Relaxed point defects in HfZrO4 (P-1)

Each is one defect in a periodic cell, named by the atoms that it adds and removes. Nearby atoms may have rearranged, and its site needn't be the most stable one. Unless it was free, the lattice is the bulk crystal's, which may come from another functional.

One Hf vacancy (Hf11O48Zr12, charge -4), loosely relaxed in r2SCAN:
71
Lattice="-6.0074 5.1989 -5.2187 -6.0429 -5.2098 -5.2148 -3.3508 0.0227 10.4947" pbc="T T T"
O -8.521 -0.904 -6.981
Zr -10.234 0.285 -6.808
Hf -7.314 -2.409 -6.266
Hf -7.321 2.843 -6.266
O -9.035 1.764 -5.989
O -10.942 -1.254 -5.321
O -6.478 -4.043 -5.247
O -6.249 1.323 -5.07
O -11.351 1.319 -5.032
O -8.131 -1.773 -4.364
O -8.055 3.488 -4.376
Hf -9.839 -2.823 -4.138
Hf -9.774 2.391 -4.077
Zr -6.856 -0.297 -3.68
Zr -12.047 -0.201 -3.679
O -8.6 0.873 -3.395
O -10.474 -1.367 -2.716
O -5.302 3.839 -2.715
O -5.418 -1.248 -2.542
O -10.914 1.339 -2.459
O -5.83 1.387 -2.477
O -5.99 -3.968 -2.319
O -12.775 -0.89 -1.77
O -7.73 -0.941 -1.774
O -2.478 -0.842 -1.752
O -7.646 4.296 -1.774
Zr -9.367 0.226 -1.488
Zr -4.256 0.188 -1.513
Hf -6.439 -2.396 -1.083
Hf -6.445 2.842 -1.076
O -8.226 -3.442 -0.793
O -8.154 1.726 -0.772
O -3.098 1.792 -0.82
O -10.051 -1.285 -0.104
O -4.864 -1.278 -0.028
O -5.388 1.261 0.132
O -10.474 1.285 0.168
O -7.222 -1.742 0.834
O -7.173 3.439 0.848
O -12.332 -1.783 0.854
Hf -8.966 -2.808 1.104
Hf -8.927 2.404 1.123
Zr -0.809 -0.112 1.514
Zr -11.222 -0.195 1.592
Zr -6.03 -0.233 1.559
O -7.813 -4.377 1.735
O -7.761 0.88 1.815
O -2.653 0.86 1.793
O -12.889 0.76 1.866
O -4.454 -1.357 2.55
O -9.549 -1.332 2.51
O -9.55 3.85 2.56
O -10.059 -3.787 2.72
O -4.947 1.36 2.744
O -10.062 1.382 2.8
O -6.758 -0.835 3.461
Zr -3.335 0.215 3.73
Zr -8.508 -4.907 3.778
Zr -8.514 0.226 3.767
O -7.271 -3.491 4.228
Hf -5.575 2.825 4.159
Hf -5.679 -2.382 4.266
O -7.29 1.747 4.455
O -3.869 -1.257 5.146
O -9.283 -1.133 5.095
O -9.057 3.937 5.178
O -4.498 1.275 5.344
O -6.191 -1.674 6.042
Hf -8.038 2.406 6.377
Zr -5.14 -0.241 6.769
O -6.881 0.884 7.073

One Hf vacancy (Hf11O48Zr12, charge -3, atomic moments summing to 0.9 μB), loosely relaxed in r2SCAN:
71
Lattice="-6.0074 5.1989 -5.2187 -6.0429 -5.2098 -5.2148 -3.3508 0.0227 10.4947" pbc="T T T"
O -8.527 -0.905 -6.987
Zr -10.239 0.277 -6.813
Hf -7.319 -2.4 -6.264
Hf -7.334 2.826 -6.264
O -9.039 1.756 -5.993
O -6.429 -4.036 -5.253
O -10.945 -1.26 -5.321
O -6.256 1.321 -5.072
O -11.347 1.312 -5.027
O -8.132 -1.766 -4.377
O -8.063 3.498 -4.387
Hf -9.835 -2.819 -4.144
Hf -9.766 2.388 -4.085
Zr -6.856 -0.301 -3.679
Zr -12.026 -0.211 -3.675
O -8.597 0.876 -3.386
O -10.48 -1.361 -2.714
O -5.312 3.839 -2.716
O -5.414 -1.255 -2.542
O -10.915 1.34 -2.455
O -5.825 1.385 -2.474
O -5.993 -3.972 -2.315
O -7.734 -0.964 -1.776
O -2.484 -0.854 -1.774
O -7.662 4.286 -1.78
O -12.775 -0.864 -1.743
Zr -9.354 0.217 -1.484
Zr -4.266 0.183 -1.505
Zr -14.566 0.233 -1.441
Hf -6.433 -2.4 -1.075
Hf -6.448 2.843 -1.076
O -8.207 -3.47 -0.751
O -8.153 1.724 -0.761
O -3.085 1.776 -0.82
O -10.05 -1.29 -0.097
O -4.865 -1.279 -0.024
O -5.388 1.269 0.134
O -10.478 1.282 0.154
O -7.226 -1.731 0.843
O -7.2 3.476 0.849
O -12.334 -1.794 0.863
Hf -8.972 -2.786 1.107
Hf -8.93 2.393 1.123
Zr -0.813 -0.113 1.523
Zr -11.232 -0.196 1.591
Zr -6.029 -0.22 1.557
O -7.777 -4.323 1.816
O -12.9 0.763 1.845
O -7.759 0.886 1.817
O -2.64 0.877 1.803
O -9.554 -1.339 2.522
O -4.446 -1.359 2.551
O -9.548 3.865 2.558
O -10.08 -3.809 2.712
O -4.939 1.366 2.746
O -10.063 1.388 2.79
O -6.736 -0.818 3.476
Zr -3.33 0.23 3.725
Zr -8.512 0.232 3.77
O -7.296 -3.427 4.152
Hf -5.606 -2.365 4.197
Hf -5.582 2.826 4.165
O -7.297 1.755 4.454
O -9.272 -1.134 5.098
O -3.908 -1.253 5.154
O -9.069 3.925 5.181
O -4.497 1.276 5.35
O -6.151 -1.746 6.017
Hf -8.044 2.402 6.379
Zr -5.147 -0.206 6.789
O -6.896 0.849 7.051

One Zr vacancy (Hf12O48Zr11, charge -4), loosely relaxed in r2SCAN:
71
Lattice="-6.0074 5.1989 -5.2187 -6.0429 -5.2098 -5.2148 -3.3508 0.0227 10.4947" pbc="T T T"
O -8.4 -0.92 -7.016
Hf -7.361 -2.373 -6.306
Hf -7.402 2.803 -6.266
O -9.06 1.855 -6.001
O -6.251 -3.97 -5.162
O -10.992 -1.387 -5.166
O -6.257 1.261 -5.08
O -11.523 1.39 -4.942
O -8.084 -1.785 -4.359
O -8.074 3.494 -4.365
Hf -9.781 2.324 -4.212
Hf -9.852 -2.786 -4.12
Zr -6.907 -0.255 -3.657
Zr -12.004 -0.206 -3.717
O -8.624 0.853 -3.379
O -5.448 3.716 -2.768
O -5.265 -1.341 -2.698
O -6.04 -3.727 -2.631
O -10.425 -1.35 -2.637
O -10.926 1.313 -2.408
O -5.818 1.294 -2.446
O -12.767 -0.859 -1.759
O -2.473 -0.822 -1.793
O -7.606 -0.896 -1.747
O -7.634 4.362 -1.729
Zr -14.511 0.233 -1.492
Zr -4.237 0.221 -1.488
Zr -9.343 0.221 -1.438
Hf -6.397 -2.483 -1.079
Hf -6.397 2.882 -1.054
O -8.218 -3.435 -0.79
O -8.136 1.746 -0.767
O -3.05 1.75 -0.797
O -4.885 -1.266 -0.098
O -10.057 -1.262 -0.04
O -5.369 1.242 0.139
O -10.471 1.31 0.165
O -7.243 -1.698 0.834
O -7.276 3.526 0.832
O -12.371 -1.772 0.856
Hf -8.941 -2.786 1.123
Hf -8.925 2.397 1.122
Zr -6.018 -0.24 1.535
Zr -0.816 -0.198 1.574
O -12.908 0.899 1.621
Zr -11.308 -0.195 1.691
O -7.802 -4.332 1.807
O -2.675 0.831 1.793
O -7.74 0.901 1.833
O -4.46 -1.379 2.51
O -9.566 3.88 2.507
O -9.437 -1.358 2.556
O -10.107 -3.819 2.747
O -10.042 1.385 2.79
O -4.954 1.389 2.752
O -6.716 -0.828 3.483
Zr -8.491 0.226 3.746
Zr -3.342 0.24 3.704
Hf -5.572 -2.395 4.166
Hf -5.566 2.847 4.185
O -7.34 -3.384 4.364
O -7.291 1.756 4.437
O -4.014 -1.253 5.122
O -9.09 3.941 5.138
O -9.139 -1.252 5.186
O -4.485 1.294 5.357
O -6.33 -1.716 6.065
Hf -8.079 -2.837 6.382
Hf -8.066 2.405 6.368
Zr -5.145 -0.206 6.766
O -6.872 0.893 7.06

One Zr vacancy (Hf12O48Zr11, charge -3, atomic moments summing to 0.9 μB), loosely relaxed in r2SCAN:
71
Lattice="-6.0074 5.1989 -5.2187 -6.0429 -5.2098 -5.2148 -3.3508 0.0227 10.4947" pbc="T T T"
O -8.17 -0.777 -6.974
Hf -7.405 2.808 -6.264
Hf -7.321 -2.483 -6.234
O -9.065 1.843 -6.018
O -6.262 -3.973 -5.157
O -10.981 -1.376 -5.172
O -6.258 1.258 -5.087
O -11.527 1.393 -4.94
O -8.087 -1.79 -4.374
O -8.076 3.486 -4.364
Hf -9.787 2.328 -4.213
Hf -9.866 -2.783 -4.11
Zr -6.902 -0.251 -3.656
Zr -12 -0.201 -3.716
Zr -6.823 4.985 -3.627
O -8.625 0.845 -3.397
O -5.43 3.713 -2.753
O -5.263 -1.345 -2.69
O -6.032 -3.728 -2.632
O -10.426 -1.354 -2.641
O -10.92 1.322 -2.414
O -5.821 1.293 -2.449
O -7.608 -0.904 -1.757
O -2.467 -0.802 -1.774
O -12.748 -0.852 -1.737
O -7.638 4.355 -1.732
Zr -14.493 0.215 -1.489
Zr -9.328 0.224 -1.461
Zr -4.247 0.208 -1.49
Hf -6.405 -2.488 -1.074
Hf -6.396 2.881 -1.05
O -8.227 -3.442 -0.784
O -8.137 1.745 -0.765
O -3.073 1.814 -0.844
O -4.905 -1.266 -0.094
O -10.057 -1.249 -0.049
O -5.362 1.245 0.139
O -10.476 1.316 0.146
O -7.264 3.526 0.84
O -12.333 -1.796 0.905
O -7.281 -1.693 0.853
Hf -8.949 -2.813 1.114
Hf -8.918 2.415 1.118
Zr -6.036 -0.235 1.536
Zr -11.281 -0.122 1.535
O -12.949 0.814 1.579
O -7.803 -4.333 1.811
O -2.678 0.831 1.778
O -7.76 0.897 1.84
O -4.478 -1.373 2.507
O -9.559 3.89 2.516
O -9.558 -1.341 2.579
O -10.101 -3.826 2.753
O -10.048 1.408 2.762
O -4.963 1.383 2.754
O -6.748 -0.827 3.492
Zr -3.348 0.229 3.694
Zr -8.504 0.253 3.758
Hf -5.589 -2.386 4.155
Hf -5.564 2.835 4.186
O -7.353 -3.377 4.371
O -7.3 1.774 4.44
O -4.024 -1.258 5.117
O -9.122 -1.272 5.201
O -9.089 3.942 5.151
O -4.487 1.287 5.358
O -6.31 -1.76 6.096
Hf -8.072 -2.832 6.394
Hf -8.061 2.403 6.377
Zr -5.149 -0.214 6.77
O -6.886 0.866 7.048

One interstitial Hf atom (Hf13O48Zr12, charge +4), loosely relaxed in r2SCAN:
73
Lattice="-6.0074 5.1989 -5.2187 -6.0429 -5.2098 -5.2148 -3.3508 0.0227 10.4947" pbc="T T T"
O -8.597 -0.923 -7.108
Zr -10.319 0.136 -6.716
Hf -7.46 -2.417 -6.369
O -9.027 1.781 -6.225
Hf -7.097 2.832 -5.914
O -10.931 -1.308 -5.327
O -6.397 -3.963 -5.194
O -11.345 1.266 -5.122
O -6.185 1.28 -5.026
O -8.122 -1.779 -4.453
O -8.103 3.455 -4.352
Hf -5.008 -2.807 -4.316
Hf -9.853 -2.843 -4.142
Hf -9.875 2.406 -4.121
Zr -12.034 -0.229 -3.703
Zr -6.954 -0.244 -3.717
O -8.675 0.856 -3.518
O -5.34 -1.413 -2.772
O -10.47 -1.366 -2.736
O -5.306 3.82 -2.686
O -5.869 -3.878 -2.538
O -5.802 1.309 -2.482
O -10.95 1.347 -2.442
O -2.525 -1.06 -1.893
O -12.799 -0.89 -1.806
O -7.632 -0.879 -1.831
O -7.624 4.323 -1.767
Zr -9.333 0.184 -1.584
Zr -14.464 0.248 -1.523
Zr -4.252 0.173 -1.519
Hf -6.462 -2.4 -1.102
Hf -6.453 2.78 -1.097
O -8.167 -3.459 -0.819
O -3.077 1.687 -0.839
O -8.267 1.751 -0.814
O -4.873 -1.302 -0.124
O -10.022 -1.209 -0.14
O -5.394 1.26 0.105
O -10.69 1.47 0.439
O -12.316 -1.774 0.813
O -7.191 -1.724 0.779
O -7.177 3.467 0.794
Hf -8.863 -2.797 1.061
Hf -8.823 2.417 1.074
Zr -11.093 -0.39 1.498
Zr -6.021 -0.206 1.51
Zr -0.905 -0.175 1.601
O -7.775 -4.337 1.791
O -12.96 0.931 1.791
O -7.804 0.865 1.821
O -2.643 0.862 1.79
Hf -11.765 2.394 2.304
O -9.575 -1.381 2.492
O -4.46 -1.368 2.492
O -9.686 3.753 2.498
O -10.082 -3.858 2.715
O -4.953 1.349 2.716
O -10.134 1.33 2.901
O -6.758 -0.88 3.435
Zr -8.427 0.218 3.735
Zr -3.345 0.237 3.701
Hf -5.583 -2.363 4.121
Hf -5.57 2.816 4.092
O -7.362 -3.429 4.429
O -7.297 1.755 4.456
O -9.221 -1.258 5.091
O -4.075 -1.212 5.119
O -4.439 1.377 5.302
O -9.011 4.017 5.254
O -6.446 -1.682 6.042
Hf -7.946 2.384 6.43
Zr -5.05 -0.01 6.708
O -6.82 0.871 7.077

One interstitial Hf atom (Hf13O48Zr12, charge +3, atomic moments summing to 0.9 μB), loosely relaxed in r2SCAN:
73
Lattice="-6.0074 5.1989 -5.2187 -6.0429 -5.2098 -5.2148 -3.3508 0.0227 10.4947" pbc="T T T"
O -8.589 -0.922 -7.092
Zr -10.311 0.148 -6.721
Hf -7.446 -2.423 -6.366
O -9.035 1.777 -6.198
Hf -7.127 2.814 -5.982
O -10.933 -1.302 -5.324
O -6.39 -3.958 -5.188
O -11.353 1.27 -5.12
O -6.18 1.256 -5.043
O -8.122 -1.777 -4.447
O -8.093 3.45 -4.341
Hf -9.851 -2.841 -4.139
Hf -9.853 2.408 -4.13
Zr -12.035 -0.229 -3.701
Zr -6.944 -0.245 -3.724
O -8.676 0.846 -3.511
O -5.333 -1.411 -2.772
O -10.468 -1.366 -2.731
O -5.309 3.822 -2.684
O -5.87 -3.878 -2.534
O -5.822 1.319 -2.485
O -10.95 1.346 -2.444
O -2.535 -0.986 -1.876
O -12.798 -0.892 -1.806
O -7.631 -0.878 -1.827
O -7.623 4.33 -1.762
Zr -9.338 0.186 -1.577
Zr -14.482 0.23 -1.518
Zr -4.256 0.191 -1.523
Hf -6.46 -2.399 -1.102
Hf -6.455 2.79 -1.095
O -8.17 -3.456 -0.822
O -3.08 1.703 -0.832
O -8.263 1.75 -0.812
O -4.876 -1.296 -0.124
O -10.025 -1.206 -0.132
O -5.395 1.268 0.106
O -10.694 1.472 0.418
O -12.32 -1.774 0.816
O -7.197 -1.729 0.781
O -7.185 3.465 0.799
Hf -8.876 -2.806 1.066
Hf -8.835 2.403 1.08
Zr -11.106 -0.369 1.512
Zr -6.017 -0.212 1.507
Zr -0.903 -0.191 1.583
O -7.777 -4.342 1.787
O -12.958 0.916 1.804
O -7.781 0.866 1.814
O -2.641 0.863 1.788
Hf -11.729 2.429 2.338
O -9.577 -1.401 2.496
O -4.454 -1.37 2.491
O -9.685 3.738 2.515
O -10.084 -3.866 2.72
O -4.951 1.349 2.717
O -10.1 1.266 2.858
O -6.758 -0.889 3.42
Zr -8.435 0.216 3.732
Zr -3.345 0.237 3.702
Hf -5.585 -2.362 4.126
Hf -5.571 2.816 4.103
O -7.355 -3.444 4.425
O -7.289 1.75 4.449
O -9.213 -1.273 5.091
O -4.064 -1.216 5.118
O -9.005 4.021 5.245
O -4.44 1.368 5.303
O -6.461 -1.641 6.023
Hf -8.319 -2.796 6.183
Hf -7.975 2.399 6.409
Zr -5.088 -0.032 6.713
O -6.834 0.909 7.082

One interstitial Zr atom (Hf12O48Zr13, charge +4), loosely relaxed in r2SCAN:
73
Lattice="-6.0074 5.1989 -5.2187 -6.0429 -5.2098 -5.2148 -3.3508 0.0227 10.4947" pbc="T T T"
O -8.578 -0.89 -7.079
Zr -10.306 0.157 -6.687
Hf -7.444 -2.389 -6.341
O -9.018 1.801 -6.17
Hf -7.068 2.858 -5.883
O -10.914 -1.282 -5.298
O -6.384 -3.938 -5.168
O -11.336 1.289 -5.096
O -6.168 1.304 -4.998
O -8.103 -1.754 -4.422
Hf -4.998 -2.782 -4.292
O -8.079 3.478 -4.323
Hf -9.836 -2.815 -4.111
Hf -9.855 2.425 -4.101
Zr -12.017 -0.205 -3.676
Zr -6.942 -0.215 -3.683
O -8.659 0.882 -3.48
O -5.317 -1.39 -2.743
O -10.453 -1.34 -2.705
O -5.29 3.843 -2.658
O -5.853 -3.852 -2.511
O -5.786 1.335 -2.454
O -10.936 1.373 -2.422
O -2.505 -1.011 -1.842
O -12.78 -0.86 -1.773
O -7.615 -0.851 -1.797
O -7.605 4.352 -1.736
Zr -9.325 0.214 -1.545
Zr -4.242 0.204 -1.485
Zr -14.445 0.28 -1.494
Hf -6.447 -2.374 -1.074
Hf -6.437 2.805 -1.069
O -8.153 -3.433 -0.793
O -3.066 1.724 -0.814
O -8.242 1.778 -0.789
O -4.858 -1.275 -0.094
O -10.001 -1.194 -0.112
O -5.376 1.287 0.134
O -10.653 1.469 0.426
O -12.295 -1.755 0.845
O -7.173 -1.704 0.811
O -7.161 3.489 0.826
Hf -8.85 -2.769 1.087
Hf -8.808 2.436 1.098
Zr -11.073 -0.365 1.52
Zr -6.001 -0.182 1.536
Zr -0.889 -0.149 1.63
O -7.763 -4.317 1.816
O -12.949 0.943 1.808
O -7.787 0.885 1.845
O -2.628 0.884 1.816
Zr -11.766 2.434 2.346
O -9.559 -1.356 2.522
O -4.438 -1.344 2.518
O -9.677 3.772 2.53
O -10.065 -3.831 2.743
O -4.937 1.374 2.744
O -10.112 1.345 2.919
O -6.736 -0.853 3.461
Zr -3.329 0.261 3.729
Zr -8.406 0.24 3.762
Hf -5.559 -2.339 4.143
Hf -5.551 2.841 4.121
O -7.345 -3.398 4.454
O -7.284 1.786 4.481
O -9.205 -1.231 5.121
O -4.057 -1.19 5.149
O -4.424 1.398 5.328
O -8.989 4.045 5.282
O -6.433 -1.647 6.058
Hf -7.927 2.407 6.46
Zr -5.03 0.022 6.736
O -6.805 0.892 7.105

One interstitial Zr atom (Hf12O48Zr13, charge +3, atomic moments summing to 0.9 μB), loosely relaxed in r2SCAN:
73
Lattice="-6.0074 5.1989 -5.2187 -6.0429 -5.2098 -5.2148 -3.3508 0.0227 10.4947" pbc="T T T"
O -8.57 -0.89 -7.061
Zr -10.298 0.169 -6.694
Hf -7.432 -2.394 -6.339
O -9.021 1.797 -6.142
Hf -7.111 2.841 -5.954
O -10.916 -1.277 -5.294
O -6.376 -3.935 -5.164
O -11.341 1.293 -5.093
O -6.167 1.285 -5.016
O -8.103 -1.752 -4.414
O -8.07 3.468 -4.309
Hf -9.833 -2.813 -4.108
Hf -9.836 2.428 -4.101
Zr -12.019 -0.204 -3.672
Zr -6.93 -0.218 -3.69
O -8.66 0.871 -3.474
O -5.307 -1.389 -2.744
O -10.451 -1.34 -2.7
O -5.293 3.844 -2.656
O -5.856 -3.851 -2.508
O -5.804 1.344 -2.457
O -10.936 1.372 -2.423
O -12.779 -0.864 -1.773
O -2.506 -0.934 -1.822
O -7.612 -0.849 -1.794
O -7.603 4.359 -1.731
Zr -9.327 0.217 -1.538
Zr -4.24 0.221 -1.49
Zr -14.466 0.255 -1.493
Hf -6.444 -2.374 -1.073
Hf -6.438 2.814 -1.066
O -8.156 -3.43 -0.796
O -3.068 1.739 -0.804
O -8.24 1.777 -0.785
O -4.859 -1.27 -0.095
O -10.006 -1.192 -0.103
O -5.377 1.295 0.135
O -10.66 1.471 0.411
O -12.3 -1.754 0.846
O -7.178 -1.708 0.81
O -7.168 3.486 0.831
Hf -8.859 -2.779 1.093
Hf -8.821 2.426 1.109
Zr -11.09 -0.343 1.536
Zr -5.998 -0.188 1.533
Zr -0.886 -0.166 1.611
O -7.763 -4.321 1.813
O -12.958 0.916 1.82
O -7.762 0.889 1.838
O -2.626 0.884 1.814
Zr -11.735 2.464 2.369
O -9.561 -1.372 2.522
O -4.433 -1.344 2.521
O -9.659 3.773 2.549
O -10.067 -3.835 2.746
O -4.933 1.373 2.746
O -10.073 1.294 2.878
O -6.741 -0.865 3.439
Zr -3.328 0.26 3.731
Zr -8.415 0.238 3.758
Hf -5.554 2.84 4.129
Hf -5.565 -2.336 4.15
O -7.339 -3.416 4.449
O -7.274 1.775 4.475
O -9.2 -1.245 5.118
O -4.044 -1.196 5.152
O -4.425 1.389 5.331
O -8.992 4.042 5.272
O -6.452 -1.592 6.028
Hf -8.306 -2.771 6.203
Hf -7.957 2.422 6.438
Zr -5.068 -0.002 6.742
O -6.816 0.934 7.112

O in place of one Hf atom (Hf11O49Zr12, charge -2), loosely relaxed in r2SCAN:
72
Lattice="-6.0074 5.1989 -5.2187 -6.0429 -5.2098 -5.2148 -3.3508 0.0227 10.4947" pbc="T T T"
O -8.57 -0.857 -7.088
Zr -10.297 0.266 -6.714
Hf -7.353 -2.385 -6.269
Hf -7.319 2.847 -6.278
O -9.04 1.756 -6.017
O -6.495 -4.016 -5.268
O -10.968 -1.244 -5.327
O -6.246 1.35 -5.084
O -11.347 1.307 -5.042
O -8.169 -1.724 -4.421
O -8.061 3.509 -4.406
Hf -9.852 -2.816 -4.149
Hf -9.763 2.411 -4.111
Zr -6.871 -0.267 -3.704
Zr -12.076 -0.211 -3.677
O -8.605 0.896 -3.403
O -10.487 -1.361 -2.723
O -5.291 3.899 -2.728
O -5.45 -1.201 -2.549
O -10.933 1.348 -2.486
O -5.814 1.43 -2.497
O -5.934 -3.95 -2.332
O -12.764 -0.853 -1.755
O -7.745 -0.949 -1.793
O -2.488 -0.83 -1.783
O -7.673 4.308 -1.78
Zr -9.354 0.214 -1.517
Zr -4.277 0.196 -1.518
Hf -6.44 -2.378 -1.093
Hf -6.474 2.846 -1.089
O -3.125 1.818 -0.857
O -8.212 -3.453 -0.799
O -8.184 1.753 -0.785
O -10.027 -1.294 -0.095
O -4.868 -1.268 -0.044
O -10.466 1.235 0.125
O -5.405 1.272 0.13
O -7.205 -1.748 0.848
O -7.213 3.446 0.84
O -12.337 -1.716 0.857
Hf -8.934 -2.822 1.082
Hf -8.946 2.4 1.121
Zr -0.828 -0.092 1.499
Zr -11.082 -0.242 1.557
Zr -6.03 -0.213 1.56
O -7.835 -4.39 1.741
O -7.778 0.865 1.812
O -2.657 0.891 1.798
O -12.843 0.97 1.78
O -4.446 -1.361 2.536
O -9.552 -1.35 2.505
O -9.538 3.862 2.567
O -10.111 -3.817 2.689
O -4.952 1.367 2.74
O -10.063 1.374 2.776
O -6.711 -0.812 3.544
Zr -3.357 0.229 3.721
Zr -8.507 -4.9 3.785
Zr -8.484 0.25 3.784
Hf -5.625 -2.457 4.131
O -7.29 -3.435 4.205
Hf -5.575 2.841 4.15
O -7.295 1.796 4.446
O -9.301 -1.11 5.077
O -4.081 -1.257 5.181
O -9.059 3.959 5.184
O -4.493 1.294 5.339
O -6.053 -2.087 6.242
Hf -8.041 2.441 6.368
Zr -5.1 -0.157 6.826
O -7.148 -2.782 6.883
O -6.901 0.808 6.984

O in place of one Hf atom (Hf11O49Zr12, charge -4), loosely relaxed in r2SCAN:
72
Lattice="-6.0074 5.1989 -5.2187 -6.0429 -5.2098 -5.2148 -3.3508 0.0227 10.4947" pbc="T T T"
O -8.544 -0.925 -6.974
Zr -10.256 0.253 -6.799
Hf -7.352 -2.431 -6.259
Hf -7.341 2.828 -6.263
O -9.061 1.757 -6.004
O -10.971 -1.267 -5.312
O -6.497 -4.057 -5.242
O -6.268 1.312 -5.074
O -11.375 1.307 -5.028
O -8.156 -1.788 -4.358
O -8.072 3.464 -4.372
Hf -9.863 -2.837 -4.125
Hf -9.799 2.383 -4.076
Zr -6.881 -0.308 -3.688
Zr -12.071 -0.212 -3.675
O -8.635 0.854 -3.404
O -10.503 -1.374 -2.716
O -5.338 3.811 -2.7
O -5.423 -1.253 -2.554
O -5.864 1.365 -2.479
O -10.95 1.348 -2.448
O -6.007 -3.989 -2.32
O -7.75 -0.963 -1.794
O -12.792 -0.909 -1.757
O -7.679 4.28 -1.772
O -2.483 -0.817 -1.716
Zr -9.386 0.202 -1.494
Zr -4.284 0.196 -1.497
Zr -14.515 0.276 -1.404
Hf -6.453 -2.408 -1.1
Hf -6.475 2.827 -1.071
O -8.231 -3.476 -0.794
O -8.18 1.719 -0.778
O -3.123 1.784 -0.784
O -10.069 -1.324 -0.117
O -4.879 -1.294 -0.029
O -10.458 1.211 0.143
O -5.415 1.26 0.13
O -12.352 -1.81 0.842
O -7.259 -1.734 0.773
O -7.222 3.451 0.844
Hf -8.972 -2.816 1.09
Hf -8.969 2.388 1.126
Zr -6.054 -0.26 1.54
Zr -0.832 -0.129 1.519
Zr -11.254 -0.231 1.584
O -7.812 -4.353 1.785
O -2.675 0.847 1.8
O -7.777 0.89 1.811
O -12.953 0.661 1.852
O -9.59 -1.368 2.498
O -4.465 -1.364 2.557
O -9.529 3.846 2.594
O -10.084 -3.827 2.722
O -4.972 1.339 2.751
O -10.087 1.363 2.792
O -6.842 -0.943 3.318
Zr -8.525 0.194 3.744
Zr -3.362 0.199 3.731
Hf -5.596 2.799 4.163
O -7.265 -3.516 4.328
Hf -5.687 -2.406 4.297
O -7.291 1.681 4.477
O -9.337 -1.143 5.075
O -3.948 -1.265 5.169
O -9.072 3.922 5.194
O -4.494 1.263 5.357
O -6.594 -1.117 5.702
Hf -8.06 2.385 6.388
O -5.912 -2.197 6.464
Zr -5.11 -0.198 6.847
O -6.846 0.966 7.171

O in place of one Hf atom (Hf11O49Zr12, charge -6), loosely relaxed in r2SCAN:
72
Lattice="-6.0074 5.1989 -5.2187 -6.0429 -5.2098 -5.2148 -3.3508 0.0227 10.4947" pbc="T T T"
O -8.573 -1.001 -7.004
Zr -10.233 0.227 -6.826
Hf -7.423 -2.537 -6.317
Hf -7.315 2.821 -6.326
O -9.063 1.74 -6.022
O -10.941 -1.304 -5.323
O -6.464 -4.09 -5.243
O -6.367 1.344 -5.113
O -11.344 1.284 -5.032
O -8.097 3.507 -4.435
O -8.154 -1.786 -4.326
Hf -9.751 2.351 -4.095
Hf -9.812 -2.878 -4.041
Zr -6.756 -0.347 -3.734
Zr -12.049 -0.232 -3.695
O -8.552 0.856 -3.403
O -10.47 -1.376 -2.702
O -5.316 3.754 -2.736
O -5.4 -1.325 -2.502
O -10.874 1.309 -2.469
O -5.821 1.298 -2.468
O -5.988 -4.028 -2.31
O -7.705 -0.992 -1.783
O -2.582 -0.878 -1.818
O -12.728 -0.824 -1.794
O -7.633 4.228 -1.783
Zr -14.526 0.242 -1.456
Zr -9.315 0.191 -1.501
Zr -4.307 0.208 -1.449
Hf -6.442 -2.444 -1.074
Hf -6.438 2.796 -1.075
O -8.235 -3.5 -0.775
O -8.12 1.666 -0.756
O -3.057 1.604 -0.541
O -10.007 -1.333 -0.12
O -4.897 -1.303 -0.009
O -10.441 1.198 0.145
O -5.415 1.236 0.166
O -12.334 -1.747 0.752
O -7.234 -1.797 0.851
O -7.172 3.393 0.866
Hf -8.991 -2.867 1.108
Hf -8.973 2.392 1.157
Zr -0.789 -0.188 1.506
Zr -6.066 -0.27 1.573
Zr -11.193 -0.244 1.587
O -7.792 -4.41 1.709
O -7.782 0.816 1.826
O -12.881 0.705 1.864
O -2.609 0.828 1.891
O -9.576 -1.397 2.481
O -4.449 -1.395 2.524
O -9.57 3.833 2.562
O -10.021 -3.874 2.707
O -10.074 1.329 2.796
O -4.939 1.323 2.755
O -6.698 -0.865 3.506
Zr -3.341 0.145 3.754
Zr -8.446 0.177 3.892
Hf -5.57 2.846 4.113
O -7.277 -3.501 4.198
O -7.362 1.945 4.24
Hf -5.637 -2.46 4.264
O -9.439 -1.24 5.003
O -3.801 -1.349 5.068
O -9.071 3.906 5.165
O -4.561 1.245 5.339
O -7.575 0.201 5.938
O -5.996 -1.903 6.111
Hf -7.945 2.248 6.301
Zr -5.496 -0.134 6.745
O -6.553 1.476 7.605
